Relaxed structures from a DFT study of P on Ge's site at the 90° Shockley partial in Ge (Fd-3m)

They can include metastable forms and reference structures, such as a clean host or a free molecule. Learned potentials proposed many of the starting structures, and made any amorphous part.

The defect in the dipole's cell (Ge575P), relaxed in r2SCAN:
576
Lattice="19.6782 -19.7375 0.0104 21.9969 19.7375 -0.0297 0 0 16.0607" pbc="T T T"
Ge 20.508 -16.855 0.018
Ge 22.789 -16.017 0.015
Ge 15.736 -13.568 0.017
Ge 22.696 -13.559 0.011
Ge 18.054 -12.739 0.017
Ge 24.975 -12.693 0.009
Ge 11.01 -10.297 0.018
Ge 18.022 -10.271 0.013
Ge 24.948 -10.252 0.005
Ge 20.344 -9.451 0.01
Ge 20.373 -6.988 0.011
Ge 27.259 -6.998 -0.001
Ge 15.731 -6.159 0.004
Ge 22.697 -6.164 0.007
Ge 29.568 -6.203 0.028
Ge 8.614 -6.144 0.009
Ge 29.606 -3.765 0.005
Ge 36.307 -3.813 -0.006
Ge 15.833 -3.689 0.005
Ge 22.805 -3.703 0.009
Ge 3.828 -2.877 0.02
Ge 18.205 -2.879 0.005
Ge 25.137 -2.877 0.001
Ge 18.522 -0.427 0.011
Ge 1.13 0.415 0.034
Ge 20.856 0.417 -0.008
Ge 35.528 2.812 0.003
Ge 7.673 2.92 -0.005
Ge 21.154 2.868 0.001
Ge 14.358 3.019 0.016
Ge 30.62 3.587 0.049
Ge 23.501 3.7 0.001
Ge 37.83 3.702 0
Ge 16.661 3.764 0.004
Ge 30.653 6.089 0.018
Ge 16.723 6.201 0.007
Ge 23.613 6.161 0
Ge 33.002 6.934 -0.006
Ge 19.029 7.002 0
Ge 25.955 6.972 0.003
Ge 19.053 9.449 0.004
Ge 25.987 9.441 -0.001
Ge 12.16 9.459 -0.011
Ge 14.454 10.264 0.014
Ge 21.356 10.277 -0.005
Ge 28.319 10.259 0.01
Ge 21.321 12.733 -0.006
Ge 28.293 12.738 -0.006
Ge 16.735 13.496 -0.011
Ge 23.624 13.561 -0.01
Ge 23.522 16.022 -0.011
Ge 18.882 16.834 -0.026
Ge 31.923 -2.996 0.14
Ge 3.496 -0.413 0.082
Ge 7.95 0.452 0.071
Ge 14.443 12.706 0.069
Ge 13.926 0.641 0.274
Ge 32.508 -0.641 0.671
Ge 11.605 0.65 1.303
Ge 34.808 -0.632 1.73
Ge 11.043 3.003 1.84
Ge 12.198 -6.083 1.946
Ge 12.234 -3.578 1.874
Ge 24.34 0.406 1.943
Ge 8.717 7.067 1.938
Ge 17.05 -16.857 2.025
Ge 19.343 -16.015 2.026
Ge 19.236 -13.558 2.021
Ge 26.125 -13.526 2
Ge 14.509 -12.794 2.023
Ge 21.539 -12.732 2.017
Ge 14.505 -10.297 2.012
Ge 21.504 -10.275 2.013
Ge 28.377 -10.249 1.985
Ge 16.843 -9.462 2.023
Ge 30.691 -9.498 2.006
Ge 9.841 -9.438 2.028
Ge 23.807 -9.44 2.014
Ge 30.683 -7.081 2.016
Ge 16.875 -6.983 2.023
Ge 23.832 -6.989 2.014
Ge 9.845 -6.928 2.013
Ge 19.22 -6.169 2.02
Ge 26.141 -6.171 2.009
Ge 5.032 -3.69 2.033
Ge 19.328 -3.702 2.023
Ge 26.249 -3.72 2.002
Ge 35.232 -3.018 2.024
Ge 21.678 -2.875 2.014
Ge 28.567 -2.913 2.039
Ge 7.353 -2.827 2.043
Ge 14.678 -2.816 1.992
Ge 28.806 -0.454 1.962
Ge 21.968 -0.421 1.993
Ge 17.493 0.423 2.041
Ge 39.37 0.416 1.991
Ge 4.266 2.887 2.016
Ge 17.72 2.88 2.016
Ge 24.659 2.859 1.996
Ge 34.18 3.527 2.003
Ge 27.054 3.643 1.992
Ge 20.043 3.702 2.012
Ge 6.51 3.77 1.981
Ge 13.273 3.899 1.997
Ge 27.132 6.125 1.998
Ge 34.166 6.052 1.995
Ge 20.15 6.159 2.008
Ge 13.299 6.305 2.011
Ge 29.493 6.921 2.042
Ge 15.607 7.042 2.011
Ge 22.469 6.991 2.007
Ge 29.51 9.426 2.015
Ge 15.611 9.472 2.023
Ge 22.504 9.452 2.006
Ge 17.908 10.275 2.01
Ge 24.825 10.276 2.004
Ge 17.875 12.717 2.015
Ge 24.799 12.743 2.001
Ge 20.158 13.552 2.002
Ge 27.118 13.578 2.003
Ge 20.039 16.002 1.988
Ge 22.321 16.845 1.989
Ge 22.018 19.308 2.003
Ge 32.969 -6.288 2.114
Ge 15.18 -0.386 2.085
Ge 4.67 0.436 2.088
Ge 31.723 2.75 2.111
Ge 32.976 -3.87 2.161
Ge 7.084 -0.355 2.196
Ge 31.1 0.339 2.41
Ge 11.743 -0.357 3.606
Ge 35.768 0.354 3.838
Ge 11.128 -2.764 3.91
Ge 38.179 -0.442 3.941
Ge 27.667 0.379 3.943
Ge 9.888 3.855 3.862
Ge 9.873 6.277 3.922
Ge 20.515 -16.851 4.033
Ge 22.793 -16.009 4.033
Ge 15.731 -13.584 4.024
Ge 22.691 -13.559 4.025
Ge 18.051 -12.75 4.027
Ge 24.979 -12.728 4.018
Ge 11.009 -10.306 4.029
Ge 18.023 -10.284 4.024
Ge 24.939 -10.285 4.017
Ge 20.345 -9.46 4.022
Ge 27.232 -9.467 4
Ge 13.337 -9.431 4.012
Ge 20.376 -6.998 4.021
Ge 27.233 -7.041 4.013
Ge 13.352 -6.925 3.986
Ge 29.542 -6.31 4.018
Ge 22.696 -6.167 4.02
Ge 8.682 -6.058 4.031
Ge 15.714 -6.131 4.029
Ge 29.575 -3.907 4.029
Ge 22.809 -3.711 4.013
Ge 15.79 -3.649 4.037
Ge 8.668 -3.536 4.023
Ge 3.795 -2.887 4.028
Ge 18.186 -2.864 4.034
Ge 25.134 -2.887 4.008
Ge 3.476 -0.423 4.036
Ge 25.354 -0.431 3.987
Ge 1.149 0.424 4.013
Ge 20.876 0.414 4.038
Ge 28.17 2.808 4.034
Ge 35.494 2.824 3.984
Ge 14.295 2.909 3.98
Ge 21.167 2.868 4.016
Ge 7.622 3.017 4.015
Ge 16.606 3.715 4.016
Ge 23.516 3.695 4.006
Ge 37.816 3.684 3.994
Ge 16.7 6.169 4.017
Ge 23.625 6.162 4.008
Ge 33.002 6.921 4.014
Ge 19.011 6.98 4.013
Ge 25.97 6.975 4.005
Ge 12.161 7.07 4.016
Ge 19.041 9.431 4.013
Ge 12.154 9.489 4.025
Ge 26.005 9.455 4.006
Ge 14.467 10.242 4.045
Ge 21.343 10.267 4.013
Ge 28.343 10.291 4.016
Ge 21.311 12.724 4.01
Ge 28.339 12.788 4.005
Ge 16.725 13.517 4.03
Ge 23.612 13.551 4.006
Ge 23.498 16.008 3.997
Ge 18.905 16.845 4.004
Ge 36.342 -3.78 4.056
Ge 18.502 -0.41 4.089
Ge 14.036 0.447 4.062
Ge 30.651 6.072 4.077
Ge 14.455 12.662 4.084
Ge 31.801 -3.007 4.184
Ge 30.614 3.564 4.15
Ge 8.05 0.628 4.3
Ge 31.245 -0.655 4.721
Ge 10.36 0.639 5.34
Ge 28.924 -0.646 5.752
Ge 39.354 0.409 5.946
Ge 10.922 2.981 5.869
Ge 17.022 -16.864 6.037
Ge 19.325 -16.028 6.04
Ge 19.226 -13.567 6.038
Ge 26.123 -13.511 6.04
Ge 14.556 -12.744 6.033
Ge 21.53 -12.742 6.035
Ge 14.529 -10.265 6.017
Ge 21.493 -10.285 6.033
Ge 28.385 -10.26 6.002
Ge 23.797 -9.458 6.024
Ge 30.684 -9.464 6.04
Ge 9.84 -9.447 6.039
Ge 16.862 -9.448 6.029
Ge 16.891 -6.978 6.025
Ge 23.817 -7.01 6.027
Ge 30.68 -7.044 6.048
Ge 9.845 -6.94 6.034
Ge 19.233 -6.168 6.028
Ge 26.122 -6.205 6.02
Ge 12.192 -6.091 6.01
Ge 26.187 -3.769 6.024
Ge 5.009 -3.711 6.027
Ge 19.349 -3.706 6.027
Ge 12.22 -3.588 5.983
Ge 28.49 -3.022 6.01
Ge 21.7 -2.876 6.027
Ge 35.175 -2.922 6.035
Ge 7.313 -2.824 6.019
Ge 34.899 -0.456 5.959
Ge 21.99 -0.424 6.037
Ge 24.324 0.419 6.018
Ge 4.271 2.899 6.029
Ge 17.704 2.877 6.029
Ge 24.64 2.871 6.023
Ge 13.233 3.741 5.997
Ge 20.037 3.696 6.02
Ge 27.013 3.68 6.022
Ge 34.319 3.662 6.031
Ge 6.521 3.792 6.043
Ge 34.233 6.139 6.018
Ge 13.268 6.186 6.007
Ge 20.145 6.157 6.021
Ge 27.116 6.15 6.023
Ge 8.732 7.046 5.957
Ge 15.575 6.986 6.029
Ge 22.469 6.981 6.017
Ge 15.598 9.425 6.046
Ge 22.502 9.443 6.017
Ge 29.502 9.444 6.029
Ge 17.899 10.241 6.022
Ge 24.823 10.263 6.015
Ge 17.877 12.682 6.019
Ge 24.792 12.73 6.011
Ge 20.154 13.551 6.016
Ge 27.109 13.561 6.01
Ge 20.063 16.009 6.014
Ge 22.341 16.85 6.01
Ge 22.041 19.317 5.984
Ge 32.978 -6.27 6.092
Ge 14.632 -2.815 6.069
Ge 6.803 -0.385 6.129
Ge 4.5 0.431 6.069
Ge 17.321 0.431 6.097
Ge 31.996 2.795 6.142
Ge 29.472 6.953 6.054
Ge 32.961 -3.85 6.152
Ge 14.895 -0.347 6.202
Ge 32.622 0.385 6.437
Ge 10.227 -0.389 7.618
Ge 10.849 -2.802 7.915
Ge 27.954 0.342 7.857
Ge 36.047 0.383 7.929
Ge 9.89 3.841 7.911
Ge 20.507 -16.856 8.049
Ge 22.788 -16.017 8.046
Ge 15.739 -13.565 8.047
Ge 22.696 -13.559 8.042
Ge 18.056 -12.736 8.048
Ge 24.975 -12.693 8.039
Ge 11.011 -10.299 8.049
Ge 18.024 -10.269 8.043
Ge 24.948 -10.251 8.035
Ge 13.347 -9.455 8.027
Ge 20.346 -9.449 8.041
Ge 27.249 -9.434 8.01
Ge 13.377 -6.966 8.002
Ge 20.375 -6.987 8.041
Ge 27.268 -6.995 8.028
Ge 15.731 -6.159 8.034
Ge 22.7 -6.163 8.037
Ge 29.575 -6.194 8.049
Ge 8.614 -6.144 8.039
Ge 36.334 -3.804 8.008
Ge 8.525 -3.667 8.027
Ge 15.834 -3.689 8.034
Ge 22.815 -3.703 8.042
Ge 18.208 -2.878 8.033
Ge 25.152 -2.878 8.035
Ge 18.523 -0.426 8.04
Ge 25.527 -0.434 7.963
Ge 38.348 -0.438 7.989
Ge 20.858 0.417 8.022
Ge 28.214 2.809 7.99
Ge 35.531 2.82 8.04
Ge 7.673 2.918 8.025
Ge 21.154 2.868 8.031
Ge 14.358 3.019 8.047
Ge 23.501 3.699 8.03
Ge 37.832 3.706 8.032
Ge 16.66 3.767 8.036
Ge 30.656 6.081 8.05
Ge 16.721 6.204 8.041
Ge 23.613 6.16 8.029
Ge 9.865 6.263 7.965
Ge 33.003 6.932 8.025
Ge 12.165 7.034 8.009
Ge 19.028 7.002 8.031
Ge 25.955 6.97 8.032
Ge 19.051 9.449 8.034
Ge 25.986 9.44 8.028
Ge 12.161 9.454 8.016
Ge 21.354 10.278 8.026
Ge 28.318 10.258 8.038
Ge 21.319 12.734 8.023
Ge 28.292 12.737 8.024
Ge 16.728 13.5 8.016
Ge 23.623 13.561 8.021
Ge 23.516 16.022 8.024
Ge 18.901 16.833 8.019
Ge 29.614 -3.75 8.06
Ge 3.823 -2.878 8.054
Ge 3.494 -0.414 8.114
Ge 1.129 0.414 8.065
Ge 7.949 0.451 8.101
Ge 30.627 3.575 8.079
Ge 14.46 10.248 8.054
Ge 14.442 12.678 8.082
Ge 31.92 -2.984 8.202
Ge 13.925 0.641 8.305
Ge 32.488 -0.645 8.715
Ge 11.605 0.65 9.334
Ge 34.797 -0.632 9.752
Ge 12.234 -3.578 9.903
Ge 11.043 3.003 9.871
Ge 26.125 -13.525 10.03
Ge 21.539 -12.731 10.048
Ge 14.505 -10.297 10.043
Ge 21.505 -10.274 10.044
Ge 28.378 -10.249 10.012
Ge 30.691 -9.498 10.031
Ge 23.808 -9.439 10.045
Ge 30.685 -7.081 10.036
Ge 23.833 -6.988 10.044
Ge 9.845 -6.928 10.042
Ge 19.22 -6.169 10.05
Ge 26.143 -6.169 10.036
Ge 12.198 -6.083 9.976
Ge 35.235 -3.019 10.032
Ge 21.678 -2.875 10.042
Ge 14.678 -2.816 10.02
Ge 28.811 -0.451 9.999
Ge 21.97 -0.421 10.023
Ge 24.343 0.406 9.971
Ge 39.37 0.416 10.022
Ge 4.266 2.887 10.046
Ge 17.72 2.88 10.046
Ge 24.66 2.858 10.025
Ge 34.178 3.528 10.038
Ge 27.054 3.643 10.021
Ge 20.043 3.702 10.042
Ge 6.511 3.77 10.011
Ge 13.272 3.898 10.028
Ge 27.133 6.125 10.028
Ge 34.166 6.052 10.028
Ge 20.15 6.159 10.038
Ge 13.3 6.304 10.042
Ge 22.469 6.991 10.036
Ge 8.717 7.067 9.968
Ge 29.51 9.426 10.043
Ge 22.504 9.452 10.035
Ge 17.908 10.275 10.042
Ge 24.825 10.276 10.034
Ge 17.875 12.716 10.035
Ge 24.799 12.743 10.031
Ge 20.158 13.551 10.034
Ge 27.118 13.578 10.033
Ge 20.038 16.001 10.035
Ge 22.32 16.844 10.032
Ge 22.018 19.307 10.036
Ge 17.05 -16.857 10.057
Ge 19.343 -16.015 10.058
Ge 19.237 -13.558 10.052
Ge 14.509 -12.794 10.054
Ge 16.843 -9.462 10.053
Ge 9.841 -9.438 10.057
Ge 16.876 -6.983 10.053
Ge 32.974 -6.294 10.124
Ge 5.032 -3.69 10.064
Ge 19.328 -3.702 10.052
Ge 26.252 -3.718 10.05
Ge 28.571 -2.909 10.085
Ge 7.353 -2.827 10.074
Ge 15.179 -0.386 10.115
Ge 4.671 0.436 10.118
Ge 17.492 0.423 10.07
Ge 29.493 6.921 10.07
Ge 15.607 7.041 10.051
Ge 15.611 9.471 10.065
Ge 32.985 -3.877 10.201
Ge 7.084 -0.355 10.226
Ge 31.721 2.749 10.155
Ge 31.104 0.336 10.458
Ge 11.743 -0.358 11.637
Ge 11.129 -2.765 11.94
Ge 35.761 0.341 11.858
Ge 9.888 3.857 11.893
Ge 24.98 -12.727 12.049
Ge 24.941 -10.284 12.048
Ge 27.234 -9.467 12.029
Ge 13.337 -9.43 12.042
Ge 27.227 -7.041 12.042
Ge 13.352 -6.925 12.016
Ge 29.539 -6.314 12.036
Ge 22.694 -6.168 12.049
Ge 22.799 -3.711 12.045
Ge 25.12 -2.885 12.042
Ge 25.35 -0.43 12.02
Ge 38.176 -0.441 11.972
Ge 1.152 0.425 12.043
Ge 27.663 0.381 11.975
Ge 35.492 2.817 12.018
Ge 14.295 2.908 12.011
Ge 21.167 2.868 12.045
Ge 7.623 3.018 12.045
Ge 16.607 3.711 12.049
Ge 23.515 3.696 12.035
Ge 37.814 3.681 12.026
Ge 23.625 6.163 12.038
Ge 9.874 6.28 11.952
Ge 33.002 6.924 12.044
Ge 19.012 6.979 12.044
Ge 25.969 6.976 12.034
Ge 12.161 7.072 12.047
Ge 19.043 9.43 12.043
Ge 26.005 9.456 12.035
Ge 21.345 10.266 12.044
Ge 28.343 10.292 12.044
Ge 21.313 12.722 12.04
Ge 28.34 12.788 12.034
Ge 23.613 13.551 12.037
Ge 23.503 16.008 12.032
Ge 20.516 -16.85 12.064
Ge 22.795 -16.009 12.064
Ge 15.729 -13.587 12.055
Ge 22.692 -13.558 12.056
Ge 18.049 -12.752 12.057
Ge 11.009 -10.304 12.059
Ge 18.022 -10.285 12.054
Ge 20.344 -9.461 12.052
Ge 20.375 -6.999 12.051
Ge 8.683 -6.058 12.061
Ge 15.713 -6.131 12.059
Ge 29.587 -3.913 12.078
Ge 36.312 -3.79 12.076
Ge 15.789 -3.649 12.066
Ge 8.669 -3.536 12.052
Ge 3.799 -2.886 12.062
Ge 18.184 -2.864 12.062
Ge 3.478 -0.422 12.068
Ge 18.501 -0.411 12.118
Ge 14.036 0.447 12.093
Ge 20.874 0.414 12.066
Ge 28.165 2.811 12.067
Ge 30.649 6.082 12.109
Ge 16.701 6.165 12.052
Ge 12.154 9.492 12.051
Ge 14.461 10.254 12.087
Ge 14.459 12.685 12.101
Ge 16.735 13.511 12.056
Ge 18.883 16.845 12.051
Ge 31.83 -3.013 12.248
Ge 30.605 3.578 12.18
Ge 8.05 0.629 12.33
Ge 31.243 -0.656 12.781
Ge 10.361 0.64 13.37
Ge 28.914 -0.645 13.788
Ge 10.922 2.982 13.9
Ge 14.529 -10.265 14.047
Ge 28.395 -10.243 14.033
Ge 12.193 -6.091 14.041
Ge 12.22 -3.588 14.014
Ge 28.474 -3.02 14.035
Ge 7.317 -2.823 14.05
Ge 34.869 -0.453 13.981
Ge 24.317 0.421 14.048
Ge 39.356 0.411 13.974
Ge 13.233 3.742 14.028
Ge 34.233 6.142 14.048
Ge 13.269 6.187 14.037
Ge 22.471 6.98 14.048
Ge 8.739 7.058 13.988
Ge 22.504 9.442 14.048
Ge 24.825 10.263 14.045
Ge 17.882 12.68 14.049
Ge 24.794 12.729 14.041
Ge 20.158 13.55 14.047
Ge 27.111 13.56 14.041
Ge 20.061 16.007 14.044
Ge 22.34 16.851 14.041
Ge 22.042 19.318 14.014
Ge 17.023 -16.864 14.067
Ge 19.326 -16.028 14.07
Ge 19.225 -13.567 14.068
Ge 26.129 -13.503 14.071
Ge 14.556 -12.744 14.063
Ge 21.53 -12.742 14.065
Ge 21.493 -10.285 14.063
Ge 23.797 -9.458 14.055
Ge 9.84 -9.445 14.069
Ge 16.861 -9.448 14.059
Ge 30.703 -9.447 14.069
Ge 16.89 -6.979 14.055
Ge 23.813 -7.011 14.058
Ge 30.67 -7.016 14.077
Ge 9.845 -6.939 14.064
Ge 19.231 -6.168 14.058
Ge 26.118 -6.206 14.051
Ge 32.981 -6.236 14.125
Ge 26.173 -3.772 14.054
Ge 5.016 -3.711 14.058
Ge 19.342 -3.707 14.057
Ge 21.689 -2.876 14.057
Ge 35.129 -2.937 14.072
Ge 14.632 -2.816 14.099
Ge 21.985 -0.424 14.067
Ge 4.503 0.434 14.099
Ge 17.321 0.428 14.127
Ge 4.274 2.903 14.06
Ge 17.706 2.873 14.059
Ge 24.637 2.873 14.053
Ge 20.038 3.695 14.05
Ge 27.009 3.684 14.053
Ge 34.318 3.664 14.06
Ge 6.524 3.798 14.074
Ge 20.146 6.156 14.051
Ge 27.115 6.154 14.053
Ge 15.575 6.988 14.06
Ge 29.469 6.961 14.085
Ge 15.599 9.428 14.078
Ge 29.501 9.449 14.06
Ge 17.902 10.239 14.053
P 32.952 -3.849 14.186
Ge 6.805 -0.385 14.159
Ge 14.895 -0.347 14.232
Ge 31.987 2.819 14.171
Ge 32.613 0.412 14.474
Ge 10.228 -0.389 15.648
Ge 10.851 -2.801 15.946
Ge 27.942 0.344 15.889
Ge 9.89 3.843 15.941
Ge 27.25 -9.435 16.042
Ge 13.377 -6.966 16.033
Ge 25.517 -0.433 15.993
Ge 38.349 -0.437 16.015
Ge 36.044 0.368 15.952
Ge 28.21 2.812 16.019
Ge 9.866 6.266 15.996
Ge 12.165 7.037 16.039
Ge 13.346 -9.455 16.058
Ge 8.527 -3.667 16.058
